Relaxed surfaces of PtHf2Sr3O9 (P21/c)

Miller indices refer to the conventional cell with roughly a = 14.0 Å, b = 5.7 Å, c = 9.9 Å, beta = 90.1°. A slab's termination, or an adsorbate's site, needn't be the most stable one. Unless it was free, the lattice is the bulk crystal's, which may come from another functional.

A (101) slab (8 Hf, 36 O, 4 Pt and 12 Sr atoms), relaxed in r2SCAN with the first 30 atoms held:
60
Lattice="5.7108 0 0 0 17.1574 0 0 0 21.7715" pbc="T T F"
Sr 2.732 0.004 8.692
O 0.061 0.33 8.688
Sr 2.751 5.693 8.727
O 0.063 6.08 8.739
O 2.897 8.25 8.699
Sr 5.564 8.63 8.696
O 2.918 13.928 8.711
Sr 5.606 14.316 8.723
O 2.917 2.522 8.761
Sr 5.587 2.848 8.757
Sr 2.709 11.379 8.754
O 0.042 11.759 8.751
O 1.296 4.109 10.498
O 4.118 4.414 10.502
O 1.237 9.862 10.486
O 4.143 10.192 10.508
O 1.265 15.556 10.49
O 4.105 15.885 10.464
Hf 5.703 0.005 10.724
Pt 2.855 2.855 10.743
Hf 2.85 8.595 10.74
Pt 0 11.434 10.743
Hf 2.861 14.272 10.746
Hf 0.008 5.705 10.763
O 1.593 1.296 10.984
O 4.415 1.601 10.989
O 1.606 6.982 11.023
O 4.446 7.311 10.997
O 1.568 12.675 10.979
O 4.474 13.005 11
O 4.314 12.912 6.507
O 1.459 7.13 6.607
O 1.448 12.806 6.566
O 1.403 1.383 6.668
O 4.304 1.435 6.656
O 4.257 7.201 6.668
Pt 5.673 0.006 6.823
Hf 2.816 2.797 6.828
Hf 5.677 5.792 6.794
Pt 2.807 8.559 6.823
Hf 5.662 11.454 6.816
Hf 2.824 14.259 6.779
O 1.374 4.267 7.022
O 4.231 4.322 7.013
O 1.353 9.937 7.03
O 1.351 15.692 7.049
O 4.232 15.772 7.044
O 4.18 10.038 7.063
Sr 0.131 8.772 12.535
Sr 0.169 2.917 12.551
Sr 3.005 5.507 12.557
Sr 3.036 11.394 12.556
Sr 0.175 14.325 12.6
Sr 3.004 17.107 12.574
O 2.742 8.979 12.723
O 5.605 16.815 12.713
O 2.777 3.072 12.761
O 5.585 5.332 12.772
O 5.645 11.211 12.758
O 2.75 14.614 12.761

A (101) slab (8 Hf, 36 O, 4 Pt and 12 Sr atoms), relaxed in r2SCAN with the first 18 atoms held:
60
Lattice="5.7108 0 0 0 17.1574 0 0 0 21.7715" pbc="T T F"
O 4.314 12.912 6.503
O 1.459 7.13 6.603
O 1.448 12.806 6.562
O 1.403 1.383 6.664
O 4.304 1.435 6.652
O 4.257 7.201 6.664
Pt 5.673 0.006 6.819
Hf 2.816 2.797 6.824
Hf 5.677 5.792 6.79
Pt 2.807 8.559 6.819
Hf 5.662 11.454 6.812
Hf 2.824 14.259 6.775
O 1.374 4.267 7.018
O 4.231 4.322 7.009
O 1.353 9.937 7.026
O 1.351 15.692 7.045
O 4.232 15.772 7.04
O 4.18 10.038 7.059
Sr 2.791 0.022 8.546
Sr 5.637 2.852 8.598
Sr 2.8 5.706 8.566
Sr 5.621 8.591 8.573
Sr 5.637 14.317 8.588
O 0.024 0.283 8.711
O 2.848 8.301 8.733
Sr 2.736 11.381 8.651
O 5.702 11.77 8.745
O 2.879 13.951 8.71
O 2.86 2.58 8.763
O 0.014 6.007 8.759
O 4.045 4.438 10.546
O 1.181 9.849 10.529
O 4.003 15.964 10.54
O 1.258 4.069 10.632
O 4.1 10.234 10.617
O 1.149 15.471 10.557
Pt 2.842 2.822 10.781
Pt 5.694 11.47 10.775
Hf 2.847 14.297 10.792
Hf 5.697 17.135 10.807
O 4.435 1.618 10.934
Hf 5.705 5.705 10.852
Hf 2.84 8.596 10.868
O 1.613 1.235 10.957
O 4.456 7.348 11.036
O 1.581 12.657 10.956
O 4.48 13.054 10.989
O 1.604 6.964 11.073
Sr 0.124 2.871 12.556
Sr 2.958 5.42 12.572
Sr 0.087 8.847 12.557
Sr 3.005 11.454 12.572
Sr 0.165 14.282 12.63
Sr 2.99 17.14 12.609
O 2.796 2.954 12.798
O 5.53 5.301 12.824
O 2.711 9.008 12.805
O 5.653 11.307 12.79
O 2.731 14.578 12.8
O 5.595 16.851 12.78

A (101) slab with OH added as an adsorbate (1 H, 8 Hf, 37 O, 4 Pt and 12 Sr atoms, net moment 1 μB), relaxed in r2SCAN with the first 18 atoms held:
62
Lattice="5.7108 0 0 0 17.1574 0 0 0 21.7715" pbc="T T F"
O 2.777 3.072 6.514
O 5.585 5.332 6.503
O 5.645 11.211 6.517
O 2.75 14.614 6.515
O 2.742 8.979 6.553
O 5.605 16.815 6.562
Sr 0.169 2.917 6.725
Sr 3.005 5.507 6.718
Sr 0.131 8.772 6.741
Sr 3.036 11.394 6.719
Sr 0.175 14.325 6.676
Sr 3.004 17.107 6.701
O 1.593 1.296 8.291
O 4.415 1.601 8.287
O 1.606 6.982 8.253
O 4.446 7.311 8.278
O 1.568 12.675 8.297
O 4.474 13.005 8.275
Pt 2.854 2.845 8.51
Hf 0.019 5.698 8.474
Hf 2.866 8.595 8.484
Pt 0 11.449 8.522
Hf 2.864 14.284 8.503
Hf 0.004 17.155 8.534
O 1.281 4.081 8.717
O 4.128 10.216 8.734
O 4.069 4.441 8.755
O 1.206 9.843 8.798
O 1.197 15.498 8.768
O 4.039 15.93 8.791
O 2.886 2.605 10.546
O 0.027 0.261 10.599
O 0.008 5.933 10.561
O 2.871 8.294 10.581
O 0.024 11.78 10.551
O 2.856 13.977 10.603
Sr 5.674 2.823 10.71
Sr 2.795 11.403 10.673
Sr 5.671 14.359 10.718
Sr 2.829 0.006 10.75
Sr 2.841 5.694 10.758
Sr 5.683 8.579 10.772
O 1.427 9.998 12.339
O 4.252 9.995 12.314
O 4.264 15.745 12.336
O 1.383 15.766 12.313
O 1.424 4.281 12.408
O 4.279 4.274 12.431
Hf 2.837 2.803 12.488
Hf 5.698 5.772 12.515
Pt 2.837 8.576 12.476
Hf 5.688 11.473 12.482
Hf 2.843 14.268 12.542
O 4.312 1.383 12.599
O 1.428 7.177 12.612
O 4.236 7.157 12.599
Pt 5.694 17.152 12.574
O 1.403 1.404 12.676
O 1.385 12.89 12.766
O 4.246 12.851 12.751
O 5.672 16.884 14.482
H 0.654 0.317 14.811

A (101) slab with O added as an adsorbate (8 Hf, 37 O, 4 Pt and 12 Sr atoms), relaxed in r2SCAN with the first 18 atoms held:
61
Lattice="5.7108 0 0 0 17.1574 0 0 0 21.7715" pbc="T T F"
O 2.777 3.072 6.514
O 5.585 5.332 6.503
O 5.645 11.211 6.517
O 2.75 14.614 6.515
O 2.742 8.979 6.553
O 5.605 16.815 6.562
Sr 0.169 2.917 6.725
Sr 3.005 5.507 6.718
Sr 0.131 8.772 6.741
Sr 3.036 11.394 6.719
Sr 0.175 14.325 6.676
Sr 3.004 17.107 6.701
O 1.593 1.296 8.291
O 4.415 1.601 8.287
O 1.606 6.982 8.253
O 4.446 7.311 8.278
O 1.568 12.675 8.297
O 4.474 13.005 8.275
Pt 2.855 2.843 8.52
Hf 0.025 5.699 8.49
Hf 2.87 8.599 8.479
Pt 0 11.449 8.52
Hf 2.865 14.281 8.507
Hf 0.001 17.149 8.506
O 1.284 4.083 8.738
O 4.079 4.428 8.745
O 4.127 10.223 8.721
O 1.207 9.843 8.796
O 1.19 15.499 8.766
O 4.038 15.938 8.778
O 2.974 2.55 10.546
O 5.687 0.251 10.603
Sr 5.575 2.811 10.64
O 5.627 5.99 10.558
O 2.923 8.337 10.58
O 0.015 11.773 10.551
O 2.874 13.976 10.597
Sr 2.929 5.758 10.687
Sr 2.795 11.393 10.68
Sr 5.673 14.341 10.744
Sr 2.826 0.013 10.782
Sr 5.68 8.578 10.769
O 1.401 4.284 11.99
O 1.423 9.984 12.328
O 4.249 10.004 12.346
O 1.393 15.743 12.344
O 4.264 4.297 12.386
O 4.273 15.74 12.384
Pt 5.688 0.008 12.503
Hf 2.857 2.78 12.532
Pt 2.837 8.575 12.48
Hf 5.686 11.462 12.485
Hf 2.837 14.266 12.537
O 1.374 1.425 12.566
Hf 5.669 5.796 12.558
O 1.438 7.166 12.556
O 4.275 1.401 12.683
O 4.248 7.173 12.659
O 1.407 12.864 12.753
O 4.271 12.866 12.756
O 1.417 4.287 13.476

A (101) slab with O added as an adsorbate (8 Hf, 37 O, 4 Pt and 12 Sr atoms, net moment 2 μB), relaxed in r2SCAN with the first 18 atoms held:
61
Lattice="5.7108 0 0 0 17.1574 0 0 0 21.7715" pbc="T T F"
O 2.777 3.072 6.514
O 5.585 5.332 6.503
O 5.645 11.211 6.517
O 2.75 14.614 6.515
O 2.742 8.979 6.553
O 5.605 16.815 6.562
Sr 0.169 2.917 6.725
Sr 3.005 5.507 6.718
Sr 0.131 8.772 6.741
Sr 3.036 11.394 6.719
Sr 0.175 14.325 6.676
Sr 3.004 17.107 6.701
O 1.593 1.296 8.291
O 4.415 1.601 8.287
O 1.606 6.982 8.253
O 4.446 7.311 8.278
O 1.568 12.675 8.297
O 4.474 13.005 8.275
Hf 0.003 0 8.53
Pt 2.852 2.85 8.508
Hf 0.018 5.696 8.475
Hf 2.866 8.592 8.483
Pt 5.71 11.449 8.522
Hf 2.867 14.283 8.501
O 1.279 4.082 8.713
O 4.064 4.444 8.75
O 4.127 10.216 8.73
O 1.206 9.844 8.8
O 1.203 15.502 8.769
O 4.046 15.928 8.791
O 2.881 2.627 10.542
O 0.011 0.237 10.625
O 0.007 5.927 10.562
O 2.872 8.299 10.579
O 0.011 11.783 10.551
O 2.88 13.963 10.599
Sr 2.834 0.017 10.745
Sr 5.67 2.826 10.721
Sr 2.781 11.391 10.664
Sr 5.676 14.356 10.706
Sr 2.837 5.691 10.761
Sr 5.677 8.575 10.776
O 1.415 9.993 12.336
O 4.242 10.006 12.313
O 1.405 15.75 12.309
O 4.283 15.755 12.309
O 1.419 4.283 12.42
O 4.273 4.279 12.434
Hf 2.841 2.807 12.483
Hf 5.696 5.774 12.52
Pt 2.833 8.577 12.474
Hf 5.683 11.469 12.481
Hf 2.841 14.254 12.533
O 1.381 1.411 12.584
O 4.295 1.395 12.585
O 1.429 7.175 12.609
O 4.236 7.162 12.597
Pt 5.699 17.15 12.599
O 1.409 12.87 12.745
O 4.274 12.874 12.786
O 5.702 16.933 14.376

A (101) slab with O2H added as an adsorbate (1 H, 8 Hf, 38 O, 4 Pt and 12 Sr atoms, net moment 1 μB), relaxed in r2SCAN with the first 18 atoms held:
63
Lattice="5.7108 0 0 0 17.1574 0 0 0 21.7715" pbc="T T F"
O 2.777 3.072 6.514
O 5.585 5.332 6.503
O 5.645 11.211 6.517
O 2.75 14.614 6.515
O 2.742 8.979 6.553
O 5.605 16.815 6.562
Sr 0.169 2.917 6.725
Sr 3.005 5.507 6.718
Sr 0.131 8.772 6.741
Sr 3.036 11.394 6.719
Sr 0.175 14.325 6.676
Sr 3.004 17.107 6.701
O 1.593 1.296 8.291
O 4.415 1.601 8.287
O 1.606 6.982 8.253
O 4.446 7.311 8.278
O 1.568 12.675 8.297
O 4.474 13.005 8.275
Pt 2.842 2.839 8.514
Hf 0.018 5.705 8.47
Hf 2.865 8.602 8.483
Pt 0 11.449 8.522
Hf 2.863 14.282 8.509
Hf 0.004 17.152 8.551
O 1.275 4.084 8.704
O 4.13 10.212 8.734
O 4.073 4.433 8.783
O 1.206 9.842 8.793
O 1.197 15.494 8.773
O 4.041 15.932 8.817
O 0.111 0.339 10.598
O 2.756 2.562 10.566
Sr 5.662 2.847 10.618
O 0.056 5.943 10.554
O 2.869 8.292 10.58
O 0.024 11.765 10.552
O 2.85 13.961 10.6
Sr 2.827 5.721 10.734
Sr 2.782 11.401 10.687
Sr 5.667 14.345 10.729
Sr 2.797 17.134 10.744
Sr 5.677 8.592 10.762
O 1.411 9.96 12.337
O 4.237 10.001 12.314
O 4.234 15.763 12.264
O 1.381 4.218 12.426
O 4.262 4.309 12.355
O 1.372 15.695 12.372
Hf 2.918 2.853 12.479
Hf 0.014 5.782 12.508
Pt 2.847 8.567 12.476
Hf 5.687 11.464 12.488
Hf 2.824 14.258 12.544
O 4.282 1.424 12.629
O 1.469 7.138 12.622
O 4.269 7.164 12.589
Pt 5.657 17.107 12.6
O 1.442 12.813 12.75
O 4.296 12.88 12.758
O 1.489 1.277 13.02
H 1.755 0.827 13.854
O 5.526 16.74 14.557
O 0.909 17.005 15.194

A (101) slab with O2H added as an adsorbate (1 H, 8 Hf, 38 O, 4 Pt and 12 Sr atoms, net moment 1 μB), relaxed in r2SCAN with the first 18 atoms held:
63
Lattice="5.7108 0 0 0 17.1574 0 0 0 21.7715" pbc="T T F"
O 2.777 3.072 6.514
O 5.585 5.332 6.503
O 5.645 11.211 6.517
O 2.75 14.614 6.515
O 2.742 8.979 6.553
O 5.605 16.815 6.562
Sr 0.169 2.917 6.725
Sr 3.005 5.507 6.718
Sr 0.131 8.772 6.741
Sr 3.036 11.394 6.719
Sr 0.175 14.325 6.676
Sr 3.004 17.107 6.701
O 1.593 1.296 8.291
O 4.415 1.601 8.287
O 1.606 6.982 8.253
O 4.446 7.311 8.278
O 1.568 12.675 8.297
O 4.474 13.005 8.275
Pt 2.843 2.838 8.514
Hf 0.018 5.706 8.469
Hf 2.865 8.601 8.483
Pt 0 11.449 8.522
Hf 2.863 14.281 8.509
Hf 0.004 17.152 8.552
O 1.277 4.085 8.703
O 4.131 10.211 8.734
O 4.075 4.432 8.782
O 1.206 9.841 8.794
O 1.2 15.496 8.774
O 4.045 15.929 8.82
O 0.103 0.349 10.598
O 2.761 2.56 10.568
Sr 5.663 2.848 10.613
O 0.058 5.94 10.555
O 2.871 8.288 10.58
O 0.027 11.76 10.553
O 2.849 13.95 10.599
Sr 2.827 5.716 10.733
Sr 2.781 11.397 10.689
Sr 5.665 14.339 10.722
Sr 2.795 17.134 10.744
Sr 5.677 8.59 10.763
O 1.411 9.955 12.337
O 4.237 9.997 12.315
O 4.231 15.756 12.262
O 1.379 4.21 12.431
O 4.262 4.306 12.354
O 1.367 15.686 12.357
Hf 2.921 2.849 12.483
Hf 0.015 5.78 12.509
Pt 2.848 8.562 12.477
Hf 5.687 11.461 12.49
Hf 2.824 14.252 12.541
O 4.284 1.421 12.643
O 1.471 7.133 12.624
O 4.271 7.16 12.59
Pt 5.656 17.1 12.599
O 1.442 12.808 12.759
O 4.297 12.876 12.756
O 1.496 1.262 13.015
H 1.795 0.776 13.812
O 5.548 16.693 14.55
O 0.963 16.88 15.157

A (101) slab with O2H added as an adsorbate (1 H, 8 Hf, 38 O, 4 Pt and 12 Sr atoms, net moment 1 μB), relaxed in r2SCAN with the first 18 atoms held:
63
Lattice="5.7108 0 0 0 17.1574 0 0 0 21.7715" pbc="T T F"
O 2.777 3.072 6.514
O 5.585 5.332 6.503
O 5.645 11.211 6.517
O 2.75 14.614 6.515
O 2.742 8.979 6.553
O 5.605 16.815 6.562
Sr 0.169 2.917 6.725
Sr 3.005 5.507 6.718
Sr 0.131 8.772 6.741
Sr 3.036 11.394 6.719
Sr 0.175 14.325 6.676
Sr 3.004 17.107 6.701
O 1.593 1.296 8.291
O 4.415 1.601 8.287
O 1.606 6.982 8.253
O 4.446 7.311 8.278
O 1.568 12.675 8.297
O 4.474 13.005 8.275
Hf 0.003 0 8.528
Pt 2.853 2.849 8.509
Hf 0.018 5.697 8.475
Hf 2.866 8.592 8.483
Pt 5.71 11.449 8.522
Hf 2.866 14.283 8.503
O 1.279 4.082 8.715
O 4.128 10.216 8.732
O 4.065 4.444 8.751
O 1.207 9.845 8.801
O 1.203 15.504 8.773
O 4.047 15.925 8.788
O 2.882 2.627 10.542
O 5.69 0.256 10.609
O 0.012 5.932 10.563
O 2.873 8.295 10.581
O 0.014 11.785 10.551
O 2.883 13.953 10.598
Sr 5.677 2.828 10.73
Sr 2.785 11.389 10.665
Sr 5.672 14.354 10.706
Sr 2.853 0.018 10.753
Sr 2.838 5.688 10.764
Sr 5.677 8.575 10.775
O 1.416 9.992 12.338
O 4.244 10.004 12.314
O 1.4 15.743 12.295
O 4.281 15.744 12.324
O 1.419 4.283 12.428
O 4.273 4.285 12.432
Hf 2.849 2.798 12.487
Hf 5.699 5.773 12.518
Pt 2.835 8.577 12.476
Hf 5.685 11.473 12.482
Hf 2.844 14.261 12.531
O 1.387 1.406 12.595
O 4.301 1.404 12.618
O 1.43 7.177 12.616
O 4.24 7.165 12.603
Pt 5.71 17.15 12.554
O 1.407 12.87 12.763
O 4.27 12.868 12.797
O 5.668 16.885 14.465
O 1.264 16.802 14.992
H 1.053 16.688 15.93

A (101) slab with OH added as an adsorbate (1 H, 8 Hf, 37 O, 4 Pt and 12 Sr atoms, net moment 1 μB), relaxed in r2SCAN with the first 18 atoms held:
62
Lattice="5.7108 0 0 0 17.1574 0 0 0 21.7715" pbc="T T F"
O 2.777 3.072 6.514
O 5.585 5.332 6.503
O 5.645 11.211 6.517
O 2.75 14.614 6.515
O 2.742 8.979 6.553
O 5.605 16.815 6.562
Sr 0.169 2.917 6.725
Sr 3.005 5.507 6.718
Sr 0.131 8.772 6.741
Sr 3.036 11.394 6.719
Sr 0.175 14.325 6.676
Sr 3.004 17.107 6.701
O 1.593 1.296 8.291
O 4.415 1.601 8.287
O 1.606 6.982 8.253
O 4.446 7.311 8.278
O 1.568 12.675 8.297
O 4.474 13.005 8.275
Hf 0.003 0.001 8.507
Pt 2.852 2.853 8.511
Hf 0.019 5.707 8.47
Hf 2.867 8.59 8.509
Pt 5.707 11.448 8.52
Hf 2.868 14.278 8.506
O 1.277 4.08 8.711
O 4.13 10.225 8.732
O 4.067 4.444 8.759
O 1.2 9.854 8.802
O 1.197 15.505 8.773
O 4.047 15.935 8.799
O 2.884 2.629 10.543
O 0.03 0.306 10.601
O 0.022 5.932 10.569
O 2.862 8.335 10.575
O 5.708 11.759 10.558
O 2.885 13.95 10.595
Sr 5.668 2.885 10.719
Sr 2.759 11.354 10.655
Sr 5.679 14.33 10.718
Sr 2.834 0.031 10.773
Sr 2.839 5.748 10.76
Sr 5.676 8.581 10.758
O 4.217 9.991 12.284
O 1.404 15.749 12.333
O 4.287 15.739 12.346
O 1.423 4.305 12.426
O 4.278 4.296 12.431
O 1.394 9.998 12.396
Pt 5.694 0.008 12.492
Hf 2.836 2.814 12.486
Hf 5.691 5.781 12.526
Hf 5.669 11.468 12.493
Hf 2.835 14.256 12.527
O 1.38 1.422 12.614
O 4.28 1.396 12.622
O 1.45 7.197 12.59
O 4.253 7.178 12.597
Pt 2.833 8.589 12.558
O 1.374 12.886 12.732
O 4.244 12.851 12.812
O 2.849 8.82 14.47
H 2.147 9.467 14.631

A (101) slab with O added as an adsorbate (8 Hf, 37 O, 4 Pt and 12 Sr atoms, net moment 2 μB), relaxed in r2SCAN with the first 18 atoms held:
61
Lattice="5.7108 0 0 0 17.1574 0 0 0 21.7715" pbc="T T F"
O 2.777 3.072 6.514
O 5.585 5.332 6.503
O 5.645 11.211 6.517
O 2.75 14.614 6.515
O 2.742 8.979 6.553
O 5.605 16.815 6.562
Sr 0.169 2.917 6.725
Sr 3.005 5.507 6.718
Sr 0.131 8.772 6.741
Sr 3.036 11.394 6.719
Sr 0.175 14.325 6.676
Sr 3.004 17.107 6.701
O 1.593 1.296 8.291
O 4.415 1.601 8.287
O 1.606 6.982 8.253
O 4.446 7.311 8.278
O 1.568 12.675 8.297
O 4.474 13.005 8.275
Hf 0.003 0 8.508
Pt 2.853 2.852 8.51
Hf 0.019 5.701 8.469
Hf 2.867 8.592 8.505
Pt 0 11.449 8.52
Hf 2.867 14.282 8.507
O 1.279 4.082 8.713
O 4.135 10.217 8.731
O 4.066 4.444 8.752
O 1.207 9.854 8.795
O 1.194 15.502 8.768
O 4.045 15.938 8.797
O 2.888 2.636 10.543
O 0.036 0.294 10.601
O 0.005 5.927 10.564
O 2.855 8.352 10.605
Sr 2.789 11.372 10.646
O 0.016 11.767 10.556
O 2.877 13.959 10.595
Sr 5.672 2.868 10.73
Sr 5.68 8.578 10.737
Sr 5.683 14.336 10.728
Sr 2.837 0.025 10.786
Sr 2.841 5.73 10.755
O 1.424 9.981 12.3
O 4.249 9.99 12.289
O 1.407 15.735 12.343
O 1.422 4.306 12.422
O 4.278 4.301 12.44
O 4.286 15.738 12.351
Pt 5.699 0.004 12.494
Hf 2.842 2.803 12.488
Hf 5.7 5.769 12.517
Hf 5.689 11.471 12.487
Hf 2.843 14.259 12.53
O 1.386 1.425 12.61
O 4.288 1.403 12.614
O 1.439 7.188 12.579
O 4.237 7.174 12.576
Pt 2.84 8.59 12.584
O 1.41 12.859 12.751
O 4.278 12.86 12.774
O 2.848 8.792 14.363

A (101) slab with O2H added as an adsorbate (1 H, 8 Hf, 38 O, 4 Pt and 12 Sr atoms, net moment 1 μB), relaxed in r2SCAN with the first 18 atoms held:
63
Lattice="5.7108 0 0 0 17.1574 0 0 0 21.7715" pbc="T T F"
O 2.777 3.072 6.514
O 5.585 5.332 6.503
O 5.645 11.211 6.517
O 2.75 14.614 6.515
O 2.742 8.979 6.553
O 5.605 16.815 6.562
Sr 0.169 2.917 6.725
Sr 3.005 5.507 6.718
Sr 0.131 8.772 6.741
Sr 3.036 11.394 6.719
Sr 0.175 14.325 6.676
Sr 3.004 17.107 6.701
O 1.593 1.296 8.291
O 4.415 1.601 8.287
O 1.606 6.982 8.253
O 4.446 7.311 8.278
O 1.568 12.675 8.297
O 4.474 13.005 8.275
Pt 2.849 2.85 8.512
Hf 0.023 5.72 8.464
Hf 2.862 8.599 8.525
Pt 0.001 11.451 8.522
Hf 2.867 14.274 8.508
Hf 0 17.145 8.508
O 1.276 4.088 8.719
O 4.077 4.449 8.785
O 1.206 9.861 8.788
O 4.14 10.211 8.754
O 1.192 15.504 8.769
O 4.039 15.943 8.788
O 2.843 2.61 10.534
O 0.019 0.289 10.603
O 0.136 6.028 10.596
O 2.757 8.249 10.572
O 0.034 11.778 10.556
O 2.865 13.986 10.598
Sr 5.653 2.832 10.692
Sr 2.805 5.717 10.678
Sr 5.691 8.624 10.716
Sr 2.786 11.384 10.675
Sr 5.686 14.326 10.75
Sr 2.824 -0.001 10.778
O 4.268 9.986 12.223
O 4.271 4.274 12.35
O 1.441 4.359 12.43
O 1.43 10.022 12.355
O 4.282 15.737 12.362
O 1.401 15.762 12.351
Pt 5.675 0.01 12.497
Hf 2.802 2.792 12.474
Hf 5.614 5.725 12.508
Hf 5.691 11.463 12.494
Hf 2.833 14.26 12.541
O 4.247 1.4 12.611
O 1.337 1.454 12.611
O 4.241 7.15 12.616
Pt 2.867 8.626 12.581
O 1.369 12.906 12.742
O 4.241 12.846 12.758
O 1.348 7.289 13.044
H 1.118 7.744 13.884
O 2.989 9.024 14.536
O 1.893 8.784 15.177

A (101) slab with O2H added as an adsorbate (1 H, 8 Hf, 38 O, 4 Pt and 12 Sr atoms, net moment 1 μB), relaxed in r2SCAN with the first 18 atoms held:
63
Lattice="5.7108 0 0 0 17.1574 0 0 0 21.7715" pbc="T T F"
O 2.777 3.072 6.514
O 5.585 5.332 6.503
O 5.645 11.211 6.517
O 2.75 14.614 6.515
O 2.742 8.979 6.553
O 5.605 16.815 6.562
Sr 0.169 2.917 6.725
Sr 3.005 5.507 6.718
Sr 0.131 8.772 6.741
Sr 3.036 11.394 6.719
Sr 0.175 14.325 6.676
Sr 3.004 17.107 6.701
O 1.593 1.296 8.291
O 4.415 1.601 8.287
O 1.606 6.982 8.253
O 4.446 7.311 8.278
O 1.568 12.675 8.297
O 4.474 13.005 8.275
Hf 0.003 0.001 8.508
Pt 2.853 2.852 8.51
Hf 0.019 5.704 8.47
Hf 2.864 8.59 8.502
Pt 5.709 11.45 8.519
Hf 2.869 14.281 8.507
O 1.277 4.08 8.712
O 4.134 10.217 8.733
O 4.066 4.444 8.754
O 1.207 9.859 8.791
O 1.196 15.504 8.772
O 4.046 15.938 8.798
O 2.892 2.633 10.543
O 0.036 0.303 10.601
O 0.012 5.929 10.565
O 2.809 8.325 10.587
Sr 2.773 11.37 10.644
O 0.012 11.782 10.551
O 2.89 13.953 10.595
Sr 5.672 2.877 10.728
Sr 5.695 8.574 10.748
Sr 5.679 14.337 10.728
Sr 2.835 0.026 10.782
Sr 2.843 5.732 10.768
O 1.411 9.987 12.311
O 4.236 10.004 12.261
O 1.403 15.734 12.341
O 1.419 4.295 12.42
O 4.274 4.303 12.447
O 4.282 15.746 12.351
Pt 5.701 0.005 12.494
Hf 2.845 2.807 12.485
Hf 5.709 5.779 12.52
Pt 2.846 8.589 12.538
Hf 5.683 11.462 12.481
Hf 2.843 14.252 12.528
O 1.395 1.414 12.616
O 4.296 1.406 12.622
O 1.448 7.173 12.627
O 4.246 7.185 12.582
O 1.406 12.861 12.747
O 4.278 12.868 12.803
O 2.811 8.847 14.453
O 4.122 8.939 14.973
H 3.916 9.011 15.92

A (101) slab with O2H added as an adsorbate (1 H, 8 Hf, 38 O, 4 Pt and 12 Sr atoms, net moment 1 μB), relaxed in r2SCAN with the first 18 atoms held:
63
Lattice="5.7108 0 0 0 17.1574 0 0 0 21.7715" pbc="T T F"
O 2.777 3.072 6.514
O 5.585 5.332 6.503
O 5.645 11.211 6.517
O 2.75 14.614 6.515
O 2.742 8.979 6.553
O 5.605 16.815 6.562
Sr 0.169 2.917 6.725
Sr 3.005 5.507 6.718
Sr 0.131 8.772 6.741
Sr 3.036 11.394 6.719
Sr 0.175 14.325 6.676
Sr 3.004 17.107 6.701
O 1.593 1.296 8.291
O 4.415 1.601 8.287
O 1.606 6.982 8.253
O 4.446 7.311 8.278
O 1.568 12.675 8.297
O 4.474 13.005 8.275
Hf 0.003 0.001 8.508
Pt 2.853 2.852 8.51
Hf 0.02 5.703 8.47
Hf 2.867 8.59 8.503
Pt 5.709 11.45 8.52
Hf 2.868 14.281 8.507
O 1.278 4.081 8.713
O 4.133 10.219 8.733
O 4.067 4.444 8.755
O 1.206 9.857 8.793
O 1.196 15.504 8.771
O 4.046 15.937 8.798
O 2.891 2.631 10.543
O 0.036 0.301 10.603
O 0.011 5.929 10.566
O 2.816 8.323 10.586
Sr 2.775 11.371 10.644
O 0.011 11.782 10.551
O 2.885 13.955 10.596
Sr 5.671 2.878 10.729
Sr 5.697 8.575 10.746
Sr 5.683 14.337 10.728
Sr 2.837 0.025 10.783
Sr 2.842 5.733 10.765
O 1.414 9.991 12.314
O 4.237 10 12.261
O 1.409 15.739 12.344
O 1.42 4.298 12.422
O 4.276 4.299 12.448
O 4.288 15.74 12.352
Pt 5.7 0.004 12.495
Hf 2.843 2.808 12.486
Hf 5.707 5.781 12.523
Pt 2.847 8.59 12.537
Hf 5.685 11.461 12.482
Hf 2.844 14.251 12.53
O 1.389 1.42 12.618
O 4.289 1.399 12.621
O 1.443 7.177 12.62
O 4.242 7.18 12.584
O 1.401 12.867 12.75
O 4.272 12.86 12.804
O 2.813 8.853 14.45
O 4.12 8.975 14.965
H 3.914 9.111 15.902

A (101) slab (8 Hf, 36 O, 4 Pt and 12 Sr atoms), relaxed in r2SCAN with the first 18 atoms held:
60
Lattice="5.7108 0 0 0 17.1574 0 0 0 21.7715" pbc="T T F"
O 2.777 3.072 6.514
O 5.585 5.332 6.503
O 5.645 11.211 6.517
O 2.75 14.614 6.515
O 2.742 8.979 6.553
O 5.605 16.815 6.562
Sr 0.169 2.917 6.725
Sr 3.005 5.507 6.718
Sr 0.131 8.772 6.741
Sr 3.036 11.394 6.719
Sr 0.175 14.325 6.676
Sr 3.004 17.107 6.701
O 1.593 1.296 8.291
O 4.415 1.601 8.287
O 1.606 6.982 8.253
O 4.446 7.311 8.278
O 1.568 12.675 8.297
O 4.474 13.005 8.275
Hf 0.003 0 8.509
Pt 2.852 2.85 8.511
Hf 0.018 5.698 8.476
Hf 2.866 8.591 8.484
Pt 5.709 11.448 8.521
Hf 2.867 14.283 8.508
O 1.279 4.081 8.714
O 4.126 10.217 8.73
O 4.065 4.444 8.75
O 1.205 9.844 8.799
O 1.194 15.502 8.767
O 4.044 15.938 8.795
O 2.887 2.635 10.544
O 0.011 11.779 10.549
O 0.035 0.294 10.601
O 0.005 5.925 10.564
O 2.869 8.301 10.58
O 2.88 13.961 10.594
Sr 5.671 2.868 10.742
Sr 2.786 11.388 10.67
Sr 5.683 14.338 10.734
Sr 2.836 0.023 10.787
Sr 2.84 5.689 10.776
Sr 5.678 8.572 10.774
O 1.415 9.99 12.335
O 4.245 10 12.312
O 1.407 15.737 12.344
O 1.418 4.294 12.425
O 4.273 4.29 12.444
O 4.284 15.738 12.352
Pt 5.697 0.001 12.494
Hf 2.84 2.797 12.492
Hf 5.697 5.777 12.525
Pt 2.834 8.577 12.474
Hf 5.685 11.463 12.481
Hf 2.842 14.259 12.531
O 1.385 1.418 12.614
O 4.285 1.397 12.618
O 1.428 7.18 12.611
O 4.237 7.167 12.601
O 1.406 12.865 12.744
O 4.272 12.863 12.784
